Relaxed surfaces of Er2Ni2I (P63/mmc)

Miller indices refer to the conventional cell with roughly a = 4.0 Å, c = 16.5 Å. A slab's termination, or an adsorbate's site, needn't be the most stable one. Unless it was free, the lattice is the bulk crystal's, which may come from another functional.

A (0001) slab (4 Er, 2 I and 4 Ni atoms, net moment 0.3 μB), relaxed in r2SCAN with the first 4 atoms held:
10
Lattice="3.9625 0 0 -1.9812 3.4316 0 0 0 29.3566" pbc="T T F"
Ni 1.981 1.144 11.725
Ni 0 2.288 11.814
Er 0 0 13.457
I 1.981 1.144 15.899
I 0 2.288 7.838
Er 0 0 9.958
Er 0 0 18.297
Ni 1.981 1.144 20.042
Ni 0 2.288 19.998
Er 0 0 21.594

A (11-22) slab (24 Er, 12 I and 24 Ni atoms, net moment 2.2 μB), relaxed in r2SCAN:
60
Lattice="6.8632 0 0 0 16.9872 0 0 0 27.6268" pbc="T T F"
Er 0.01 14.395 7.944
Ni 2.254 15.921 8.041
Ni 4.567 15.983 8.078
Er 0.052 0.58 8.647
I 2.051 3.143 8.655
I 1.139 11.559 8.726
Er 3.363 13.96 9.619
Er 0.106 5.51 9.778
Ni 4.672 7.107 9.905
Ni 2.36 7.208 9.95
Ni 5.643 15.553 10.008
Ni 1.168 15.642 10.052
Er 3.407 0.232 10.286
Er 0.049 8.752 10.44
I 5.617 2.672 10.788
I 4.606 11.144 10.817
Er 3.46 5.084 11.395
Er 6.828 13.477 11.545
Ni 1.222 6.661 11.851
Ni 5.725 6.742 11.882
Ni 2.292 15.077 11.958
Ni 4.535 15.171 11.966
Er 3.477 8.338 12.154
Er 6.861 16.743 12.326
I 2.226 2.179 12.8
I 1.17 10.685 12.837
Er 0.017 4.572 13.4
Er 3.453 13.007 13.458
Ni 4.564 6.171 13.746
Ni 2.316 6.248 13.795
Ni 5.747 14.611 13.832
Ni 1.132 14.688 13.881
Er 0.021 7.852 14.169
Er 3.449 16.288 14.227
I 5.658 1.693 14.827
I 4.602 10.174 14.79
Er 3.43 4.116 15.3
Er 0.046 12.521 15.473
Ni 1.103 5.688 15.66
Ni 5.724 5.782 15.669
Ni 2.293 14.117 15.745
Ni 4.654 14.198 15.776
Er 3.396 7.382 16.081
Er 0.028 15.776 16.232
I 2.185 1.2 16.839
I 1.174 9.716 16.81
Er 3.48 12.108 17.186
Er 6.839 3.64 17.34
Ni 4.6 5.217 17.575
Ni 2.212 5.306 17.619
Ni 5.792 13.651 17.677
Ni 1.241 13.753 17.722
Er 3.538 15.349 17.849
Er 6.795 6.899 18.007
I 4.57 9.301 18.901
I 5.483 0.729 18.972
Er 3.484 3.293 18.98
Ni 1.135 4.876 19.549
Ni 5.685 4.938 19.586
Er 3.441 6.464 19.683

A (10-13) slab (16 Er, 8 I and 16 Ni atoms, net moment 0.6 μB), relaxed in r2SCAN:
40
Lattice="3.9625 0 0 1.9812 19.464 0 0 0 25.9114" pbc="T T F"
Ni 1.981 18.246 7.648
Er 3.963 16.264 7.816
I 3.963 12.934 8.068
Ni 3.962 8.445 8.339
Er 1.981 10.143 8.264
I 1.981 3.064 8.683
Ni 1.981 7.627 9.145
Er 3.962 5.556 9.259
Er 3.962 19.096 9.438
Ni 1.981 17.04 9.511
Er 1.981 14.43 10.563
Ni 3.962 16.47 10.567
Er 3.962 8.459 10.982
Ni 1.981 6.47 11.092
I 1.981 11.189 11.256
I 3.962 1.108 11.694
Er 1.981 3.775 12.011
Ni 3.962 5.756 11.971
Ni 3.962 15.156 12.449
Er 1.981 17.259 12.352
Ni 1.981 14.697 13.462
Er 3.963 12.593 13.559
Ni 3.962 4.632 13.94
Er 1.981 6.614 13.9
I 3.963 9.281 14.218
I 3.962 18.664 14.655
Ni 1.981 3.919 14.82
Er 3.962 1.93 14.929
Ni 1.981 13.383 15.344
Er 3.962 15.422 15.349
Ni 3.962 12.813 16.4
Er 1.981 10.756 16.473
Er 3.963 4.833 16.653
Ni 1.981 2.762 16.766
I 1.981 7.325 17.228
Er 1.981 0.246 17.648
Ni 3.962 1.944 17.572
I 1.981 16.919 17.844
Er 1.981 13.589 18.095
Ni 3.962 11.606 18.263

A (0001) slab (8 Er, 4 I and 8 Ni atoms, net moment 0.8 μB), relaxed in r2SCAN:
20
Lattice="3.9625 0 0 0 6.8632 0 0 0 31.7986" pbc="T T F"
I 1.981 5.679 7.8
Er 1.981 3.521 10.141
Er 0 6.816 10.074
Ni 1.981 1.138 11.698
Ni 0 2.276 11.717
Ni 0 4.589 11.777
Ni 1.981 5.746 11.888
Er 0 0.011 13.472
Er 1.981 3.401 13.461
I 1.981 1.139 15.894
I 0 4.57 15.905
Er 1.981 3.443 18.326
Er 0 6.833 18.338
Ni 0 2.315 19.91
Ni 1.981 1.157 20.021
Ni 0 4.57 20.101
Ni 1.981 5.707 20.081
Er 0 0.089 21.657
Er 1.981 3.385 21.725
I 0 2.247 23.998

A (11-23) slab (24 Er, 12 I and 24 Ni atoms, net moment 2.3 μB), relaxed in r2SCAN with the first 23 atoms held:
60
Lattice="6.8632 0 0 3.4316 17.5554 0 0 0 26.676" pbc="T T F"
Er 6.863 12.613 11.368
I 2.288 1.203 11.474
Er 3.432 7.347 11.579
Ni 9.151 14.16 11.925
Ni 4.575 14.243 11.955
Er 6.863 3.5 12.301
I 8.007 9.645 12.406
Er 6.863 15.789 12.511
Ni 4.575 5.046 12.857
Ni 2.288 5.13 12.887
Er 3.432 11.943 13.233
I 5.719 0.532 13.338
Er 6.863 6.676 13.443
Ni 5.719 13.489 13.789
Ni 8.007 13.573 13.819
Er 3.432 2.83 14.165
I 4.575 8.974 14.27
Er 3.432 15.119 14.375
Ni 1.144 4.376 14.721
Ni 5.719 4.459 14.751
Er 6.863 11.272 15.097
I 5.719 17.416 15.202
Er 3.432 6.006 15.308
Er 6.879 13.886 7.86
Ni 9.108 15.404 8.148
Ni 4.56 15.454 8.188
I 7.984 10.981 8.399
Er 6.848 4.91 8.809
Er 6.871 16.948 8.939
Ni 4.628 6.421 9.127
I 5.603 1.91 9.217
Ni 2.309 6.442 9.173
Er 3.372 13.274 9.493
Er 6.877 8.008 9.845
Ni 5.657 14.807 10.046
Ni 8.032 14.916 10.102
Er 3.473 4.245 10.438
I 4.584 10.335 10.446
Er 3.427 16.43 10.562
Ni 1.184 5.756 10.999
Ni 5.695 5.854 11.053
Ni 9.142 12.802 15.631
Ni 4.641 12.898 15.689
Er 6.818 2.108 16.109
I 8.02 8.271 16.248
Er 6.909 14.421 16.347
Ni 4.571 3.616 16.536
Ni 2.208 3.721 16.614
Er 3.445 10.66 16.819
Er 6.786 5.278 17.149
I 9.152 16.729 17.149
Ni 5.8 12.092 17.473
Ni 8.103 12.216 17.542
Er 3.327 1.455 17.811
Er 3.557 13.832 17.871
I 4.556 7.523 18.257
Ni 1.061 3.075 18.442
Ni 5.609 3.063 18.482
Er 3.43 4.612 18.76
I 5.759 15.943 18.997

A (11-22) slab (24 Er, 12 I and 24 Ni atoms, net moment 2.3 μB), relaxed in r2SCAN:
60
Lattice="6.8632 0 0 0 16.9872 0 0 0 26.8395" pbc="T T F"
I 1.102 11.572 7.592
Er 3.299 13.803 8.442
Er 6.862 5.608 8.456
Ni 2.368 7.156 8.641
Ni 4.692 7.177 8.6
Ni 5.663 15.426 8.554
Ni 1.111 15.574 8.582
I 5.473 2.694 8.928
Er 3.442 0.027 9.127
Er 0.116 8.815 9.126
I 4.577 11.07 9.571
Er 6.817 13.423 10.041
Er 3.505 5.115 10.117
Ni 1.229 6.69 10.529
Ni 2.204 14.998 10.51
Ni 4.59 15.096 10.528
Ni 5.729 6.779 10.59
Er 6.843 16.691 10.802
Er 3.478 8.339 10.895
I 2.184 2.203 11.192
I 1.168 10.662 11.628
Er 0.018 4.591 12.06
Er 3.431 13.01 12.098
Ni 5.735 14.6 12.448
Ni 2.319 6.238 12.49
Ni 4.571 6.161 12.455
Ni 1.114 14.688 12.475
Er 3.441 16.284 12.793
Er 0.019 7.833 12.866
I 5.667 1.728 13.234
I 4.628 10.175 13.605
Er 3.413 4.071 13.973
Er 6.853 12.607 14.047
Ni 1.113 5.665 14.35
Ni 5.724 5.743 14.384
Ni 2.318 14.203 14.364
Ni 4.56 14.29 14.392
Er 0 15.881 14.741
Er 3.414 7.312 14.78
I 2.263 1.241 15.211
I 1.247 9.701 15.647
Er 6.817 3.565 15.944
Er 3.452 12.199 16.038
Ni 4.566 5.125 16.249
Ni 2.202 5.214 16.31
Ni 5.705 13.794 16.312
Ni 1.228 13.893 16.329
Er 6.79 6.789 16.722
Er 3.477 15.468 16.798
I 5.718 0.833 17.268
Er 3.316 3.089 17.714
Er 6.853 11.877 17.713
I 4.822 9.209 17.912
Ni 1.063 4.747 18.198
Ni 5.603 4.727 18.24
Ni 2.321 13.317 18.258
Ni 4.632 13.464 18.285
Er 3.433 6.295 18.383
Er 0.132 15.088 18.397
I 2.329 0.331 19.247

A (10-12) slab (16 Er, 8 I and 16 Ni atoms, net moment 0.8 μB), relaxed in r2SCAN:
40
Lattice="3.9625 0 0 0 17.8876 0 0 0 26.8995" pbc="T T F"
I 0 10.505 7.572
Er 0 16.472 7.774
Er 1.981 7.922 8.118
Ni 1.981 14.868 8.172
Ni 0 6.239 8.439
I 1.981 0.984 9.15
Ni 0 14.338 9.207
Ni 1.981 5.529 9.326
Er 1.981 12.279 9.582
Er 0 3.568 9.694
Er 1.981 15.391 10.8
I 1.981 9.262 10.98
Er 0 6.604 11.065
Ni 0 13.354 11.275
Ni 1.981 4.641 11.41
Ni 0 4.09 12.388
Ni 1.981 13.051 12.388
I 0 17.38 12.647
Er 1.981 2.152 12.733
Er 0 11.052 12.912
Er 0 14.19 13.988
Er 1.981 5.203 14.166
I 0 7.862 14.253
Ni 0 3.265 14.511
Ni 1.981 12.191 14.511
Ni 1.981 2.713 15.489
Ni 0 11.888 15.625
Er 0 0.75 15.835
I 1.981 15.98 15.919
Er 1.981 9.851 16.099
Er 0 3.787 17.205
Er 1.981 12.963 17.318
Ni 1.981 1.826 17.574
I 1.981 6.371 17.75
Ni 0 10.904 17.693
Ni 0 1.115 18.46
Ni 1.981 10.374 18.728
Er 1.981 17.32 18.782
Er 0 8.77 19.126
I 0 14.737 19.328

A (11-20) slab (24 Er, 12 I and 24 Ni atoms, net moment 2.1 μB), relaxed in r2SCAN:
60
Lattice="6.8632 0 0 0 16.5186 0 0 0 25.1862" pbc="T T F"
I 2.076 4.13 7.307
I 4.787 12.389 7.307
Ni 4.585 0.075 7.637
Ni 4.585 8.184 7.637
Ni 2.279 8.334 7.637
Ni 2.279 16.444 7.637
Er 0.075 1.637 7.866
Er 0.075 6.622 7.866
Er 6.788 9.896 7.866
Er 6.788 14.882 7.866
Er 3.416 1.668 9.547
I 5.626 4.13 9.498
Er 3.416 6.592 9.547
Er 3.447 9.927 9.547
I 1.237 12.389 9.498
Er 3.447 14.851 9.547
Ni 1.189 0.033 9.638
Ni 1.189 8.227 9.638
Ni 5.674 8.292 9.638
Ni 5.674 16.486 9.638
Ni 4.554 0.047 11.613
Er 0.007 1.674 11.621
I 2.23 4.13 11.558
Er 0.007 6.585 11.621
Ni 4.554 8.212 11.613
Ni 2.31 8.306 11.613
Er 6.856 9.934 11.621
I 4.634 12.389 11.558
Er 6.856 14.844 11.621
Ni 2.31 16.472 11.613
Ni 1.122 0.047 13.573
Er 3.439 1.674 13.565
I 5.661 4.13 13.629
Er 3.439 6.585 13.565
Ni 1.122 8.212 13.573
Ni 5.741 8.306 13.573
Er 3.424 9.934 13.565
I 1.202 12.389 13.629
Er 3.424 14.844 13.565
Ni 5.741 16.472 13.573
Ni 4.621 0.033 15.548
Ni 4.621 8.227 15.548
Ni 2.243 8.292 15.548
Ni 2.243 16.486 15.548
Er 6.848 1.668 15.639
Er 6.848 6.592 15.639
Er 0.016 9.927 15.639
Er 0.016 14.851 15.639
I 2.195 4.13 15.688
I 4.668 12.389 15.688
Er 3.506 1.637 17.321
Er 3.506 6.622 17.321
Er 3.357 9.896 17.321
Er 3.357 14.882 17.321
Ni 1.153 0.075 17.549
Ni 1.153 8.184 17.549
Ni 5.71 8.334 17.549
Ni 5.71 16.444 17.549
I 5.508 4.13 17.879
I 1.355 12.389 17.879

A (10-10) slab (12 Er, 6 I and 12 Ni atoms, net moment 0.6 μB), relaxed in r2SCAN:
30
Lattice="3.9625 0 0 0 16.5186 0 0 0 24.4309" pbc="T T F"
I 0 12.389 7.592
Ni 0 8.389 7.7
Ni 0 16.389 7.7
Er 1.981 1.47 8.825
Er 1.981 6.789 8.825
Er 1.981 10.073 8.843
Er 1.981 14.704 8.843
I 0 4.13 9.284
Ni 0 8.423 9.927
Ni 0 16.354 9.927
Ni 1.981 8.286 11.058
Ni 1.981 16.491 11.058
I 1.981 12.389 11.322
Er 0 1.654 12.153
Er 0 6.605 12.153
Er 0 9.914 12.278
Er 0 14.864 12.278
I 1.981 4.13 13.109
Ni 1.981 0.027 13.372
Ni 1.981 8.232 13.372
Ni 0 0.164 14.504
Ni 0 8.095 14.504
I 0 12.389 15.147
Er 1.981 1.814 15.588
Er 1.981 6.445 15.588
Er 1.981 9.729 15.606
Er 1.981 15.048 15.606
Ni 0 0.13 16.731
Ni 0 8.129 16.731
I 0 4.13 16.838

A (11-21) slab (24 Er, 12 I and 24 Ni atoms, net moment 2.3 μB), relaxed in r2SCAN with the first 22 atoms held:
60
Lattice="6.8632 0 0 3.4316 16.637 0 0 0 26.792" pbc="T T F"
Er 3.432 9.168 11.283
I 8.007 11.593 11.574
Er 3.432 14.018 11.865
Ni 5.719 15.649 12.061
Ni 8.007 15.737 12.071
Er 6.863 0.732 12.267
I 2.288 3.157 12.558
Er 6.863 5.581 12.849
Ni 4.575 7.213 13.044
Ni 2.288 7.301 13.055
Er 6.863 8.932 13.251
I 4.575 11.357 13.541
Er 6.863 13.782 13.832
Ni 9.151 15.413 14.028
Ni 4.575 15.501 14.038
Er 3.432 0.496 14.234
I 5.719 2.921 14.525
Er 3.432 5.345 14.816
Ni 8.007 6.977 15.011
Ni 5.719 7.065 15.022
Er 3.432 8.696 15.218
I 8.007 11.121 15.509
I 7.943 12.122 7.55
Ni 5.628 16.032 8.101
Ni 7.934 16.198 8.13
Er 3.285 14.407 8.166
I 2.044 3.63 8.289
Er 6.891 1.065 8.525
Er 6.96 6.119 9.135
Ni 4.672 7.728 9.108
Ni 2.363 7.824 9.147
Er 6.93 9.436 9.422
I 4.555 11.784 9.536
Er 6.805 14.204 9.791
Ni 9.057 15.839 10.076
Ni 4.574 15.932 10.114
Er 3.381 0.92 10.206
I 5.623 3.406 10.448
Er 3.454 5.869 10.813
Ni 8.06 7.479 11.07
Ni 5.703 7.58 11.1
Er 3.441 13.577 15.85
Ni 5.688 15.194 15.992
Ni 8.065 15.293 16.008
Er 6.873 0.244 16.286
I 2.229 2.68 16.621
Er 6.865 5.117 16.889
Ni 4.621 6.718 16.972
Ni 2.25 6.818 16.992
Er 6.836 8.413 17.194
Er 6.852 13.422 17.548
I 4.695 10.954 17.871
Er 3.528 0.016 17.964
Ni 9.173 14.915 17.971
Ni 4.618 15.074 17.989
Er 3.51 4.957 18.574
I 5.543 2.435 18.784
Er 3.452 8.167 18.939
Ni 8.033 6.576 18.956
Ni 5.714 6.652 18.991
